Relaxed structures from a DFT study of Pt(MeCp)Me3 adsorbed on bare Ir(111)

They can include metastable forms and reference structures, such as a clean host or a free molecule. Learned potentials proposed many of the starting structures, and made any amorphous part.

A slab (C9H16Ir64Pt), relaxed in r2SCAN+rVV10 with the first 32 atoms held:
90
Lattice="10.8437 0 0 -5.4218 9.3909 0 0 0 28" pbc="T T F"
Ir 0 1.565 5
Ir 2.711 1.565 5
Ir 5.422 1.565 5
Ir 8.133 1.565 5
Ir -1.355 3.913 5
Ir 1.355 3.913 5
Ir 4.066 3.913 5
Ir 6.777 3.913 5
Ir -2.711 6.261 5
Ir 0 6.261 5
Ir 2.711 6.261 5
Ir 5.422 6.261 5
Ir -4.066 8.608 5
Ir -1.355 8.608 5
Ir 1.355 8.608 5
Ir 4.066 8.608 5
Ir 1.355 0.783 7.213
Ir 4.066 0.783 7.213
Ir 6.777 0.783 7.213
Ir 9.488 0.783 7.213
Ir 0 3.13 7.213
Ir 2.711 3.13 7.213
Ir 5.422 3.13 7.213
Ir 8.133 3.13 7.213
Ir -1.355 5.478 7.213
Ir 1.355 5.478 7.213
Ir 4.066 5.478 7.213
Ir 6.777 5.478 7.213
Ir -2.711 7.826 7.213
Ir 0 7.826 7.213
Ir 2.711 7.826 7.213
Ir 5.422 7.826 7.213
Ir 0.006 0.001 9.393
Ir 8.142 0.003 9.388
Ir 1.357 2.346 9.389
Ir 4.072 2.342 9.386
Ir 6.788 2.347 9.389
Ir -1.35 2.363 9.406
Ir -2.699 4.7 9.412
Ir -0.002 4.692 9.41
Ir 2.712 4.694 9.388
Ir 5.432 4.693 9.388
Ir -4.057 7.037 9.4
Ir -1.346 7.02 9.429
Ir 1.354 7.035 9.405
Ir 4.073 7.044 9.386
Ir -2.703 9.379 9.39
Ir 0.002 9.379 9.391
Ir 0.006 1.561 11.564
Ir 2.72 1.558 11.563
Ir 5.424 1.559 11.564
Ir 8.133 1.563 11.563
Ir 1.394 3.882 11.55
Ir 4.07 3.909 11.56
Ir 6.747 3.887 11.551
Ir -2.748 6.274 11.646
Ir 0.055 6.261 11.635
Ir 2.734 6.262 11.56
Ir 5.409 6.26 11.556
Ir -4.071 8.622 11.561
Ir -1.357 8.627 11.561
Ir 1.369 8.62 11.557
Ir 4.068 8.611 11.564
Ir -1.353 3.924 11.662
C -1.361 4.788 13.609
C -2.537 5.744 13.722
C -0.16 5.707 13.77
H 0.807 5.282 14.041
H 7.358 5.316 14.041
H 0.523 8.633 14.054
H -1.393 3.85 14.206
C -2.029 6.894 14.498
C -0.633 6.91 14.489
H -2.646 7.724 14.821
C 0.248 8.024 14.928
H 1.18 7.658 15.364
H -0.259 8.68 15.637
Pt -1.195 5.301 16.051
H 0.423 3.344 16.518
H 7.311 4.363 16.515
H -1.251 2.742 16.635
C -0.573 3.549 16.922
C 7.936 5.019 17.123
H -3.378 5.993 17.247
H 0.574 6.443 17.51
C -0.504 6.343 17.645
H -0.976 7.326 17.645
H -0.521 3.608 18.009
H 8.133 4.561 18.09
H -0.716 5.825 18.579

A slab (C9H16Ir64Pt), relaxed in r2SCAN+rVV10 with the first 32 atoms held:
90
Lattice="10.8437 0 0 -5.4218 9.3909 0 0 0 28" pbc="T T F"
Ir 0 1.565 5
Ir 2.711 1.565 5
Ir 5.422 1.565 5
Ir 8.133 1.565 5
Ir -1.355 3.913 5
Ir 1.355 3.913 5
Ir 4.066 3.913 5
Ir 6.777 3.913 5
Ir -2.711 6.261 5
Ir 0 6.261 5
Ir 2.711 6.261 5
Ir 5.422 6.261 5
Ir -4.066 8.608 5
Ir -1.355 8.608 5
Ir 1.355 8.608 5
Ir 4.066 8.608 5
Ir 1.355 0.783 7.213
Ir 4.066 0.783 7.213
Ir 6.777 0.783 7.213
Ir 9.488 0.783 7.213
Ir 0 3.13 7.213
Ir 2.711 3.13 7.213
Ir 5.422 3.13 7.213
Ir 8.133 3.13 7.213
Ir -1.355 5.478 7.213
Ir 1.355 5.478 7.213
Ir 4.066 5.478 7.213
Ir 6.777 5.478 7.213
Ir -2.711 7.826 7.213
Ir 0 7.826 7.213
Ir 2.711 7.826 7.213
Ir 5.422 7.826 7.213
Ir 2.714 0.006 9.41
Ir -1.347 2.346 9.389
Ir 1.37 2.339 9.412
Ir 4.066 2.337 9.41
Ir 6.781 2.343 9.392
Ir -2.704 4.694 9.386
Ir 0.006 4.691 9.389
Ir 2.717 4.689 9.389
Ir 5.425 4.69 9.393
Ir -4.059 7.041 9.387
Ir -1.351 7.045 9.391
Ir 1.362 7.04 9.389
Ir 4.072 7.04 9.391
Ir -5.413 9.389 9.391
Ir 0.003 9.388 9.388
Ir 2.717 9.388 9.391
Ir -0.015 1.558 11.561
Ir 5.456 1.561 11.561
Ir 8.141 1.563 11.565
Ir -1.354 3.913 11.564
Ir 1.345 3.933 11.554
Ir 4.075 3.929 11.559
Ir 6.787 3.913 11.563
Ir -2.709 6.257 11.565
Ir 0.004 6.259 11.563
Ir 2.716 6.263 11.564
Ir 5.427 6.263 11.565
Ir -4.076 8.597 11.56
Ir -1.34 8.584 11.555
Ir 1.366 8.602 11.563
Ir 4.071 8.605 11.566
Ir 2.717 1.572 11.65
C 2.782 1.703 13.947
H 1.74 1.4 14.035
H -1.572 9.118 14.19
C 3.885 0.806 14.276
H 2.646 3.933 14.327
H 6.193 4.272 14.266
C 3.245 3.033 14.357
C 4.995 1.572 14.676
C 4.596 2.963 14.744
H 5.987 1.195 14.879
C 5.496 4.09 15.095
H 4.937 5.012 15.258
H 6.093 3.864 15.981
Pt 3.312 1.76 16.327
H 0.858 2.505 16.661
H -3.378 8.938 16.813
C 2.883 0.02 17.328
C 1.73 2.621 17.31
H -1.667 8.757 17.283
H 1.933 3.682 17.461
H 5.336 1.758 17.94
H 4.572 3.38 17.908
C 4.395 2.306 17.973
H 1.535 2.146 18.27
H 2.614 0.196 18.369
H 3.86 2.074 18.892

A slab (C9H16Ir64Pt), relaxed in r2SCAN+rVV10 with the first 32 atoms held:
90
Lattice="10.8437 0 0 -5.4218 9.3909 0 0 0 28" pbc="T T F"
Ir 0 1.565 5
Ir 2.711 1.565 5
Ir 5.422 1.565 5
Ir 8.133 1.565 5
Ir -1.355 3.913 5
Ir 1.355 3.913 5
Ir 4.066 3.913 5
Ir 6.777 3.913 5
Ir -2.711 6.261 5
Ir 0 6.261 5
Ir 2.711 6.261 5
Ir 5.422 6.261 5
Ir -4.066 8.608 5
Ir -1.355 8.608 5
Ir 1.355 8.608 5
Ir 4.066 8.608 5
Ir 1.355 0.783 7.213
Ir 4.066 0.783 7.213
Ir 6.777 0.783 7.213
Ir 9.488 0.783 7.213
Ir 0 3.13 7.213
Ir 2.711 3.13 7.213
Ir 5.422 3.13 7.213
Ir 8.133 3.13 7.213
Ir -1.355 5.478 7.213
Ir 1.355 5.478 7.213
Ir 4.066 5.478 7.213
Ir 6.777 5.478 7.213
Ir -2.711 7.826 7.213
Ir 0 7.826 7.213
Ir 2.711 7.826 7.213
Ir 5.422 7.826 7.213
Ir -1.35 2.348 9.387
Ir 1.363 2.345 9.385
Ir 4.074 2.348 9.384
Ir 6.785 2.358 9.394
Ir -2.703 4.703 9.401
Ir 0.003 4.696 9.388
Ir 2.72 4.693 9.389
Ir 5.429 4.703 9.4
Ir -4.06 7.034 9.417
Ir -1.371 7.025 9.424
Ir 1.359 7.038 9.39
Ir 4.084 7.034 9.412
Ir -5.415 9.386 9.385
Ir -2.706 9.381 9.388
Ir 0.005 9.384 9.382
Ir 2.718 9.384 9.383
Ir 6.789 3.858 11.541
Ir -4.068 8.652 11.55
Ir 0.004 1.57 11.561
Ir 2.721 1.573 11.56
Ir 5.424 1.559 11.562
Ir 8.139 1.554 11.561
Ir -1.319 3.89 11.557
Ir 1.365 3.909 11.566
Ir 4.055 3.899 11.559
Ir 0.03 6.252 11.562
Ir 2.701 6.255 11.562
Ir 5.398 6.281 11.629
Ir -1.341 8.624 11.55
Ir 1.359 8.61 11.562
Ir 4.057 8.627 11.558
Ir -2.676 6.258 11.748
C 7.167 5.556 13.645
H 7.265 4.479 13.792
C 5.855 6.248 13.781
C -2.623 6.511 13.986
H 3.364 0.032 14.077
H 4.969 5.701 14.11
H -1.614 6.242 14.271
C 6.176 7.573 14.342
C -3.28 7.731 14.483
H 5.442 8.342 14.54
C -2.55 8.942 14.934
H 2.194 0.281 15.379
H -1.766 8.687 15.651
Pt 6.793 6.167 16.052
H 5.943 3.738 16.368
H 7.695 3.81 16.7
C 6.732 4.292 16.884
H 4.368 6.365 16.893
H -1.725 6.345 17.148
C 5.307 6.7 17.337
H 5.317 7.787 17.425
C -2.712 6.633 17.517
H -2.756 7.711 17.677
H 6.531 4.297 17.955
H 5.442 6.242 18.315
H -2.931 6.104 18.442

A slab (C9H16Ir64Pt), relaxed in r2SCAN+rVV10 with the first 32 atoms held:
90
Lattice="10.8437 0 0 -5.4218 9.3909 0 0 0 28" pbc="T T F"
Ir 0 1.565 5
Ir 2.711 1.565 5
Ir 5.422 1.565 5
Ir 8.133 1.565 5
Ir -1.355 3.913 5
Ir 1.355 3.913 5
Ir 4.066 3.913 5
Ir 6.777 3.913 5
Ir -2.711 6.261 5
Ir 0 6.261 5
Ir 2.711 6.261 5
Ir 5.422 6.261 5
Ir -4.066 8.608 5
Ir -1.355 8.608 5
Ir 1.355 8.608 5
Ir 4.066 8.608 5
Ir 1.355 0.783 7.213
Ir 4.066 0.783 7.213
Ir 6.777 0.783 7.213
Ir 9.488 0.783 7.213
Ir 0 3.13 7.213
Ir 2.711 3.13 7.213
Ir 5.422 3.13 7.213
Ir 8.133 3.13 7.213
Ir -1.355 5.478 7.213
Ir 1.355 5.478 7.213
Ir 4.066 5.478 7.213
Ir 6.777 5.478 7.213
Ir -2.711 7.826 7.213
Ir 0 7.826 7.213
Ir 2.711 7.826 7.213
Ir 5.422 7.826 7.213
Ir -1.349 2.343 9.388
Ir 1.361 2.348 9.4
Ir 4.071 2.346 9.393
Ir 6.782 2.344 9.392
Ir -2.706 4.693 9.389
Ir 0.005 4.692 9.406
Ir 2.713 4.693 9.398
Ir 5.427 4.693 9.389
Ir -4.06 7.04 9.388
Ir -1.346 7.038 9.402
Ir 1.358 7.038 9.401
Ir 4.073 7.04 9.387
Ir -5.415 9.386 9.387
Ir -2.705 9.388 9.389
Ir 0.006 9.387 9.392
Ir 2.717 9.388 9.389
Ir -0.001 1.555 11.562
Ir 2.721 1.555 11.562
Ir 5.427 1.563 11.567
Ir 8.136 1.562 11.564
Ir -1.365 3.902 11.557
Ir 1.371 3.9 11.586
Ir 4.081 3.91 11.564
Ir 6.78 3.909 11.563
Ir -2.72 6.255 11.561
Ir 0.004 6.27 11.593
Ir 2.732 6.265 11.557
Ir 5.427 6.259 11.564
Ir -4.061 8.605 11.565
Ir -1.355 8.616 11.562
Ir 1.365 8.616 11.562
Ir 4.071 8.606 11.564
H -0.209 5.951 13.512
H 1.067 3.832 13.626
H 8.424 3.493 14.226
H -0.313 1.551 14.327
H 2.337 4.757 14.514
C 0.075 6.395 14.517
H 1.072 6.828 14.461
C 1.521 4.045 14.635
H -0.669 7.159 14.748
H 1.896 3.095 15.02
C -2.036 3.621 15.23
H 9.42 0.664 15.353
C -0.644 1.431 15.365
Pt -0.052 4.755 15.736
C -1.178 2.707 15.915
H -2.964 5.549 15.881
H 0.195 1.059 15.954
C -2.341 4.7 16.118
H 2.224 6.034 16.295
C 1.358 5.739 16.887
C -0.935 3.238 17.214
C -1.667 4.47 17.341
H 0.901 6.63 17.318
H 1.681 5.067 17.683
H -0.336 2.77 17.981
H -1.697 5.104 18.214

The free adsorbate (C9H16Pt), relaxed in r2SCAN+rVV10:
26
C9H16Pt
Pt -0.22 -0.408 0.22
C -0.916 1.109 -1.409
C 0.505 1.178 -1.353
C 1.313 2.376 -0.99
C 1.017 -0.098 -1.727
C -0.094 -0.947 -2.04
C -1.281 -0.207 -1.843
H -1.593 1.921 -1.193
H 0.753 3.049 -0.341
H 1.591 2.934 -1.888
H 2.232 2.094 -0.477
H 2.062 -0.36 -1.798
H -0.034 -1.977 -2.354
H -2.286 -0.572 -1.984
C 0.669 0.479 1.847
H 0.334 0.042 2.787
H 0.413 1.541 1.84
H 1.751 0.363 1.767
C 0.43 -2.19 1.02
H 0.556 -2.123 2.1
H 1.39 -2.442 0.566
H -0.296 -2.973 0.796
C -1.85 -0.663 1.453
H -2.294 0.31 1.668
H -2.581 -1.292 0.94
H -1.571 -1.142 2.39

A slab (C9H16Ir64Pt), relaxed in rev-vdW-DF2 with the first 32 atoms held:
90
Lattice="10.9141 0 0 -5.4571 9.4519 0 0 0 28.182" pbc="T T F"
Ir 0 1.575 5.033
Ir 2.729 1.575 5.033
Ir 5.457 1.575 5.033
Ir 8.186 1.575 5.033
Ir -1.364 3.938 5.033
Ir 1.364 3.938 5.033
Ir 4.092 3.938 5.033
Ir 6.821 3.938 5.033
Ir -2.729 6.302 5.033
Ir 0 6.302 5.033
Ir 2.729 6.302 5.033
Ir 5.457 6.302 5.033
Ir -4.092 8.664 5.033
Ir -1.364 8.664 5.033
Ir 1.364 8.664 5.033
Ir 4.092 8.664 5.033
Ir 1.364 0.788 7.26
Ir 4.092 0.788 7.26
Ir 6.821 0.788 7.26
Ir 9.55 0.788 7.26
Ir 0 3.15 7.26
Ir 2.729 3.15 7.26
Ir 5.457 3.15 7.26
Ir 8.186 3.15 7.26
Ir -1.364 5.514 7.26
Ir 1.364 5.514 7.26
Ir 4.092 5.514 7.26
Ir 6.821 5.514 7.26
Ir -2.729 7.877 7.26
Ir 0 7.877 7.26
Ir 2.729 7.877 7.26
Ir 5.457 7.877 7.26
Ir 8.194 0.003 9.449
Ir 1.365 2.361 9.45
Ir 4.097 2.358 9.448
Ir 6.831 2.362 9.449
Ir 2.729 4.725 9.448
Ir 5.466 4.724 9.449
Ir 4.099 7.09 9.447
Ir 0.004 0.002 9.453
Ir -1.359 2.379 9.467
Ir -2.718 4.731 9.473
Ir -0.004 4.723 9.471
Ir -4.084 7.083 9.461
Ir -1.357 7.067 9.49
Ir 1.361 7.081 9.466
Ir -2.722 9.441 9.45
Ir 0.001 9.442 9.451
Ir 0.005 1.572 11.64
Ir 2.736 1.569 11.638
Ir 5.458 1.57 11.639
Ir 8.185 1.574 11.639
Ir 1.402 3.908 11.626
Ir 4.095 3.935 11.636
Ir 6.79 3.913 11.626
Ir 2.75 6.303 11.636
Ir 5.443 6.301 11.632
Ir -4.099 8.679 11.637
Ir -1.367 8.684 11.636
Ir 1.376 8.676 11.632
Ir 4.093 8.668 11.64
Ir -1.363 3.952 11.731
Ir -2.767 6.316 11.719
Ir 0.053 6.303 11.71
C -1.372 4.822 13.695
C -2.552 5.775 13.81
C -0.17 5.737 13.865
H 0.806 5.307 14.127
H 7.403 5.344 14.121
H 0.527 8.664 14.146
H -1.405 3.863 14.269
C -2.047 6.928 14.588
C -0.642 6.941 14.589
H -2.669 7.764 14.911
C 0.239 8.06 15.029
H 1.173 7.694 15.481
H -0.276 8.728 15.733
Pt -1.229 5.332 16.152
H 7.338 4.358 16.605
H -1.266 2.749 16.705
H 0.413 3.387 16.661
C -0.609 3.569 17.031
C 7.951 5.035 17.216
H -3.449 6.012 17.322
H 0.539 6.49 17.63
C -0.546 6.375 17.768
H -1.035 7.358 17.777
H -0.6 3.614 18.129
H 8.145 4.589 18.199
H -0.752 5.838 18.702

A slab (C9H16Ir64Pt), relaxed in vdW-DF2 with the first 32 atoms held:
90
Lattice="11.2731 0 0 -5.6365 9.7628 0 0 0 29.1088" pbc="T T F"
Ir 0 1.627 5.198
Ir 2.818 1.627 5.198
Ir 5.637 1.627 5.198
Ir 8.455 1.627 5.198
Ir -1.409 4.068 5.198
Ir 1.409 4.068 5.198
Ir 4.227 4.068 5.198
Ir 7.045 4.068 5.198
Ir -2.818 6.509 5.198
Ir 0 6.509 5.198
Ir 2.818 6.509 5.198
Ir 5.637 6.509 5.198
Ir -4.227 8.949 5.198
Ir -1.409 8.949 5.198
Ir 1.409 8.949 5.198
Ir 4.227 8.949 5.198
Ir 1.409 0.814 7.499
Ir 4.227 0.814 7.499
Ir 7.045 0.814 7.499
Ir 9.864 0.814 7.499
Ir 0 3.254 7.499
Ir 2.818 3.254 7.499
Ir 5.637 3.254 7.499
Ir 8.455 3.254 7.499
Ir -1.409 5.695 7.499
Ir 1.409 5.695 7.499
Ir 4.227 5.695 7.499
Ir 7.045 5.695 7.499
Ir -2.818 8.136 7.499
Ir 0 8.136 7.499
Ir 2.818 8.136 7.499
Ir 5.637 8.136 7.499
Ir 0.002 -0.001 9.759
Ir 2.82 -0.001 9.76
Ir -1.408 2.44 9.759
Ir 1.411 2.44 9.76
Ir 4.229 2.44 9.76
Ir 7.047 2.441 9.764
Ir -2.818 4.882 9.767
Ir 0 4.88 9.762
Ir 2.819 4.881 9.758
Ir 5.64 4.879 9.764
Ir -4.226 7.322 9.759
Ir -1.408 7.322 9.761
Ir 1.413 7.322 9.756
Ir 4.23 7.321 9.757
Ir 0.002 9.761 9.757
Ir 2.82 9.761 9.757
Ir 0.003 1.625 12.024
Ir 2.821 1.626 12.025
Ir 5.635 1.623 12.022
Ir 8.46 1.616 12.017
Ir -1.402 4.063 12.025
Ir 1.414 4.065 12.023
Ir 4.225 4.065 12.022
Ir 7.049 4.064 12.033
Ir -2.815 6.515 12.025
Ir 0.007 6.51 12.019
Ir 2.822 6.507 12.022
Ir 5.633 6.514 12.017
Ir 1.411 8.949 12.023
Ir 4.229 8.948 12.023
Ir -4.225 8.951 12.023
Ir -1.407 8.951 12.023
H -0.094 6.313 14.757
H 7.116 2.942 15.139
C 7.67 3.86 15.248
H 6.08 5.432 15.176
C 7.124 5.177 15.276
H -1.471 3.156 15.44
C -2.175 3.975 15.424
C -3.07 6.107 15.461
H -3.157 7.182 15.501
C -1.844 5.359 15.553
C -0.468 5.939 15.72
H 0.241 5.188 16.076
H -0.467 6.782 16.414
Pt 8.022 4.742 17.532
H 6.997 2.429 18.338
H 5.528 5.012 18.411
H 6.366 6.591 18.474
H 8.771 2.408 18.563
C 7.859 2.988 18.702
C 6.444 5.527 18.7
H -0.958 4.997 18.837
H -1.851 6.549 18.877
C -1.926 5.469 19.008
H 7.728 3.23 19.755
H 6.633 5.384 19.761
H -2.28 5.239 20.011
